Relaxed crystal structures

CaRhTeO6 (P312), relaxed in r2SCAN:
{"group": "P312", "cell": {"a": 5.178, "c": 5.021}, "sites": [["Ca", "1a", 0, 0, 0], ["Rh", "1d", "1/3", "2/3", 0.5], ["Te", "1f", "2/3", "1/3", 0.5], ["O", "6l", 0.3694, 0.0073, 0.7133]]}

Ba2PdTeO6 (I4/m), relaxed in r2SCAN:
{"group": "I4/m", "cell": {"a": 5.533, "c": 9.503}, "sites": [["Ba", "4d", 0, 0.5, 0.25], ["Pd", "2a", 0, 0, 0], ["Te", "2b", 0, 0, 0.5], ["O", "4e", 0, 0, 0.2991], ["O", "8h", 0.3128, 0.1996, 0]]}

PdPtTeO6 (P312), relaxed in r2SCAN:
{"group": "P312", "cell": {"a": 5.192, "c": 4.602}, "sites": [["Pd", "1a", 0, 0, 0], ["Pt", "1d", "1/3", "2/3", 0.5], ["Te", "1f", "2/3", "1/3", 0.5], ["O", "6l", 0.3617, 0.0074, 0.7307]]}

Pd2TeO6 (P312), relaxed in r2SCAN:
{"group": "P312", "cell": {"a": 5.147, "c": 4.602}, "sites": [["Pd", "1a", 0, 0, 0], ["Pd", "1d", "1/3", "2/3", 0.5], ["Te", "1f", "2/3", "1/3", 0.5], ["O", "6l", 0.3613, 0.0075, 0.7322]]}

Pd2TeO6 (P312), relaxed in HSE06:
{"group": "P312", "cell": {"a": 5.118, "c": 4.66}, "sites": [["Pd", "1a", 0, 0, 0], ["Pd", "1d", "1/3", "2/3", 0.5], ["Te", "1f", "2/3", "1/3", 0.5], ["O", "6l", 0.3628, 0.0067, 0.7261]]}
